Relaxed crystal structures

LaCu9Cd2 (P63/mmc), relaxed in r2SCAN:
{"group": "P6_3/mmc", "cell": {"a": 5.053, "c": 16.05}, "sites": [["La", "2c", "1/3", "2/3", 0.25], ["Cd", "4f", "1/3", "2/3", 0.0325], ["Cu", "2a", 0, 0, 0], ["Cu", "2b", 0, 0, 0.25], ["Cu", "2d", "1/3", "2/3", 0.75], ["Cu", "12k", 0.8323, 0.6646, 0.1227]]}

Cu9Te (P4/nmm), relaxed in r2SCAN:
{"group": "P4/nmm", "origin": 2, "cell": {"a": 3.655, "c": 20.601}, "sites": [["Cu", "2b", 0.75, 0.25, 0.5], ["Cu", "2c", 0.25, 0.25, 0.4156], ["Cu", "2c", 0.25, 0.25, 0.5834], ["Cu", "4f", 0.75, 0.25, 0.3325], ["Cu", "2c", 0.25, 0.25, 0.2481], ["Cu", "2c", 0.25, 0.25, 0.7502], ["Cu", "4f", 0.75, 0.25, 0.1642], ["Te", "2c", 0.25, 0.25, 0.0749]]}

Cu17Au5Bi2 (I4/mmm), relaxed in r2SCAN:
{"group": "I4/mmm", "cell": {"a": 3.711, "c": 51.535}, "sites": [["Au", "2a", 0, 0, 0], ["Cu", "2b", 0, 0, 0.5], ["Cu", "8g", 0, 0.5, 0.0366], ["Au", "4e", 0, 0, 0.0731], ["Cu", "4e", 0, 0, 0.4269], ["Cu", "8g", 0, 0.5, 0.1097], ["Au", "4e", 0, 0, 0.1465], ["Cu", "4e", 0, 0, 0.3544], ["Cu", "8g", 0, 0.5, 0.1828], ["Bi", "4e", 0, 0, 0.2219]]}

Cu17Au5Tl2 (I4/mmm), relaxed in r2SCAN:
{"group": "I4/mmm", "cell": {"a": 3.695, "c": 50.859}, "sites": [["Au", "2a", 0, 0, 0], ["Cu", "2b", 0, 0, 0.5], ["Cu", "8g", 0, 0.5, 0.0372], ["Au", "4e", 0, 0, 0.0744], ["Cu", "4e", 0, 0, 0.4254], ["Cu", "8g", 0, 0.5, 0.1118], ["Au", "4e", 0, 0, 0.1488], ["Cu", "4e", 0, 0, 0.3504], ["Cu", "8g", 0, 0.5, 0.1861], ["Tl", "4e", 0, 0, 0.2285]]}

Cu23Au7Tl2 (I4/mmm), relaxed in r2SCAN:
{"group": "I4/mmm", "cell": {"a": 3.707, "c": 65.699}, "sites": [["Au", "2a", 0, 0, 0], ["Cu", "2b", 0, 0, 0.5], ["Cu", "8g", 0, 0.5, 0.0287], ["Au", "4e", 0, 0, 0.0574], ["Cu", "4e", 0, 0, 0.4426], ["Cu", "8g", 0, 0.5, 0.0861], ["Au", "4e", 0, 0, 0.1147], ["Cu", "4e", 0, 0, 0.3851], ["Cu", "8g", 0, 0.5, 0.1435], ["Au", "4e", 0, 0, 0.172], ["Cu", "4e", 0, 0, 0.3273], ["Cu", "8g", 0, 0.5, 0.2008], ["Tl", "4e", 0, 0, 0.2334]]}

Cu18Au6TlTe (Amm2), relaxed in r2SCAN:
{"group": "Amm2", "cell": {"a": 3.751, "b": 3.734, "c": 54.077}, "sites": [["Te", "2a", 0, 0, 0.0006], ["Cu", "2b", 0.5, 0, 0.0341], ["Cu", "2a", 0, 0, 0.5341], ["Au", "2a", 0, 0, 0.0688], ["Cu", "2b", 0.5, 0, 0.5689], ["Cu", "2b", 0.5, 0, 0.1032], ["Cu", "2a", 0, 0, 0.6033], ["Au", "2a", 0, 0, 0.1376], ["Cu", "2b", 0.5, 0, 0.6375], ["Cu", "2b", 0.5, 0, 0.172], ["Cu", "2a", 0, 0, 0.672], ["Au", "2a", 0, 0, 0.2064], ["Cu", "2b", 0.5, 0, 0.7065], ["Cu", "2b", 0.5, 0, 0.2409], ["Cu", "2a", 0, 0, 0.7409], ["Au", "2a", 0, 0, 0.2753], ["Cu", "2b", 0.5, 0, 0.7754], ["Cu", "2b", 0.5, 0, 0.3097], ["Cu", "2a", 0, 0, 0.8098], ["Au", "2a", 0, 0, 0.3441], ["Cu", "2b", 0.5, 0, 0.8446], ["Cu", "2b", 0.5, 0, 0.3785], ["Cu", "2a", 0, 0, 0.879], ["Au", "2a", 0, 0, 0.4139], ["Cu", "2b", 0.5, 0, 0.9113], ["Tl", "2b", 0.5, 0, 0.4574]]}

Cu18Au6InTe (Amm2), relaxed in r2SCAN:
{"group": "Amm2", "cell": {"a": 3.746, "b": 3.731, "c": 53.156}, "sites": [["Te", "2a", 0, 0, -0.003], ["Cu", "2b", 0.5, 0, 0.0323], ["Cu", "2a", 0, 0, 0.5322], ["Au", "2a", 0, 0, 0.0676], ["Cu", "2b", 0.5, 0, 0.5675], ["Cu", "2b", 0.5, 0, 0.1027], ["Cu", "2a", 0, 0, 0.6027], ["Au", "2a", 0, 0, 0.1378], ["Cu", "2b", 0.5, 0, 0.6376], ["Cu", "2b", 0.5, 0, 0.1728], ["Cu", "2a", 0, 0, 0.6728], ["Au", "2a", 0, 0, 0.2079], ["Cu", "2b", 0.5, 0, 0.7079], ["Cu", "2b", 0.5, 0, 0.243], ["Cu", "2a", 0, 0, 0.7431], ["Au", "2a", 0, 0, 0.2782], ["Cu", "2b", 0.5, 0, 0.7782], ["Cu", "2b", 0.5, 0, 0.3132], ["Cu", "2a", 0, 0, 0.8133], ["Au", "2a", 0, 0, 0.3483], ["Cu", "2b", 0.5, 0, 0.8487], ["Cu", "2b", 0.5, 0, 0.3833], ["Cu", "2a", 0, 0, 0.8838], ["Au", "2a", 0, 0, 0.4196], ["Cu", "2b", 0.5, 0, 0.9171], ["In", "2b", 0.5, 0, 0.4599]]}

K2Pt5Cu43 (P3), relaxed in r2SCAN:
{"group": "P3", "cell": {"a": 4.424, "c": 41.431}, "sites": [["K", "1b", "1/3", "2/3", 0.0541], ["Pt", "1a", 0, 0, 0.1192], ["Cu", "1b", "1/3", "2/3", 0.1242], ["Cu", "1c", "2/3", "1/3", 0.1204], ["Cu", "3d", 0.3356, 0.0036, 0.1724], ["Cu", "3d", 0.6623, -0.0002, 0.2215], ["Pt", "1a", 0, 0, 0.2728], ["Cu", "1b", "1/3", "2/3", 0.273], ["Cu", "1c", "2/3", "1/3", 0.273], ["Cu", "3d", 0.3367, 0, 0.3244], ["Cu", "3d", 0.6629, 0, 0.3736], ["Pt", "1a", 0, 0, 0.4251], ["Cu", "1b", "1/3", "2/3", 0.4252], ["Cu", "1c", "2/3", "1/3", 0.4252], ["Cu", "3d", 0.3365, 0, 0.4767], ["Cu", "3d", 0.6662, 0, 0.5261], ["Cu", "1a", 0, 0, 0.5758], ["Cu", "1b", "1/3", "2/3", 0.5757], ["Cu", "1c", "2/3", "1/3", 0.5757], ["Cu", "3d", 0.3342, 0, 0.6253], ["Cu", "3d", 0.6639, 0, 0.6747], ["Pt", "1a", 0, 0, 0.7263], ["Cu", "1b", "1/3", "2/3", 0.7261], ["Cu", "1c", "2/3", "1/3", 0.7261], ["Cu", "3d", 0.3377, 0.0002, 0.7777], ["Cu", "3d", 0.6644, -0.0036, 0.8268], ["Pt", "1a", 0, 0, 0.88], ["Cu", "1b", "1/3", "2/3", 0.8789], ["Cu", "1c", "2/3", "1/3", 0.875], ["K", "1c", "2/3", "1/3", 0.9451]]}

NaPt3Cu22 (P4/nmm), relaxed in r2SCAN:
{"group": "P4/nmm", "origin": 2, "cell": {"a": 3.643, "c": 51.023}, "sites": [["Cu", "2b", 0.75, 0.25, 0.5], ["Cu", "2c", 0.25, 0.25, 0.4659], ["Cu", "2c", 0.25, 0.25, 0.534], ["Cu", "4f", 0.75, 0.25, 0.4319], ["Pt", "2c", 0.25, 0.25, 0.3954], ["Cu", "2c", 0.25, 0.25, 0.6046], ["Cu", "4f", 0.75, 0.25, 0.3589], ["Cu", "2c", 0.25, 0.25, 0.3248], ["Cu", "2c", 0.25, 0.25, 0.6752], ["Cu", "4f", 0.75, 0.25, 0.2908], ["Pt", "2c", 0.25, 0.25, 0.2543], ["Cu", "2c", 0.25, 0.25, 0.7457], ["Cu", "4f", 0.75, 0.25, 0.2178], ["Cu", "2c", 0.25, 0.25, 0.1837], ["Cu", "2c", 0.25, 0.25, 0.8162], ["Cu", "4f", 0.75, 0.25, 0.1497], ["Pt", "2c", 0.25, 0.25, 0.1131], ["Cu", "2c", 0.25, 0.25, 0.8869], ["Cu", "4f", 0.75, 0.25, 0.0773], ["Na", "2c", 0.25, 0.25, 0.0303]]}

Cu18Au6TlTe (Cmcm), relaxed in r2SCAN:
{"group": "Cmcm", "cell": {"a": 3.758, "b": 105.937, "c": 3.768}, "sites": [["Au", "4c", 0, 0.0098, 0.25], ["Cu", "4c", 0, 0.4905, 0.25], ["Cu", "4c", 0, 0.9729, 0.25], ["Cu", "4c", 0, 0.5272, 0.25], ["Au", "4c", 0, 0.0446, 0.25], ["Cu", "4c", 0, 0.4554, 0.25], ["Cu", "4c", 0, 0.938, 0.25], ["Cu", "4c", 0, 0.562, 0.25], ["Au", "4c", 0, 0.0795, 0.25], ["Cu", "4c", 0, 0.4205, 0.25], ["Cu", "4c", 0, 0.9031, 0.25], ["Cu", "4c", 0, 0.5969, 0.25], ["Au", "4c", 0, 0.1144, 0.25], ["Cu", "4c", 0, 0.3856, 0.25], ["Cu", "4c", 0, 0.8682, 0.25], ["Cu", "4c", 0, 0.6318, 0.25], ["Au", "4c", 0, 0.1493, 0.25], ["Cu", "4c", 0, 0.3507, 0.25], ["Cu", "4c", 0, 0.8333, 0.25], ["Cu", "4c", 0, 0.6667, 0.25], ["Au", "4c", 0, 0.1841, 0.25], ["Cu", "4c", 0, 0.3158, 0.25], ["Cu", "4c", 0, 0.7983, 0.25], ["Cu", "4c", 0, 0.7017, 0.25], ["Te", "4c", 0, 0.2191, 0.25], ["Tl", "4c", 0, 0.2611, 0.25]]}

Cu18Au6TlTe (Pmmm), relaxed in r2SCAN:
{"group": "Pmmm", "cell": {"a": 3.752, "b": 3.737, "c": 53.798}, "sites": [["Tl", "1f", 0.5, 0.5, 0], ["Te", "2q", 0, 0, 0.0432], ["Cu", "2r", 0, 0.5, 0.0771], ["Cu", "2s", 0.5, 0, 0.0771], ["Au", "2q", 0, 0, 0.1119], ["Cu", "2t", 0.5, 0.5, 0.112], ["Cu", "2r", 0, 0.5, 0.1465], ["Cu", "2s", 0.5, 0, 0.1465], ["Au", "2q", 0, 0, 0.181], ["Cu", "2t", 0.5, 0.5, 0.181], ["Cu", "2r", 0, 0.5, 0.2156], ["Cu", "2s", 0.5, 0, 0.2156], ["Au", "2q", 0, 0, 0.2502], ["Cu", "2t", 0.5, 0.5, 0.2502], ["Cu", "2r", 0, 0.5, 0.2849], ["Cu", "2s", 0.5, 0, 0.2848], ["Au", "2q", 0, 0, 0.3195], ["Cu", "2t", 0.5, 0.5, 0.3195], ["Cu", "2r", 0, 0.5, 0.3541], ["Cu", "2s", 0.5, 0, 0.3541], ["Au", "2q", 0, 0, 0.3886], ["Cu", "2t", 0.5, 0.5, 0.389], ["Cu", "2r", 0, 0.5, 0.4235], ["Cu", "2s", 0.5, 0, 0.4233], ["Au", "2q", 0, 0, 0.4586], ["Cu", "2t", 0.5, 0.5, 0.4565], ["Tl", "1d", 0.5, 0, 0.5]]}
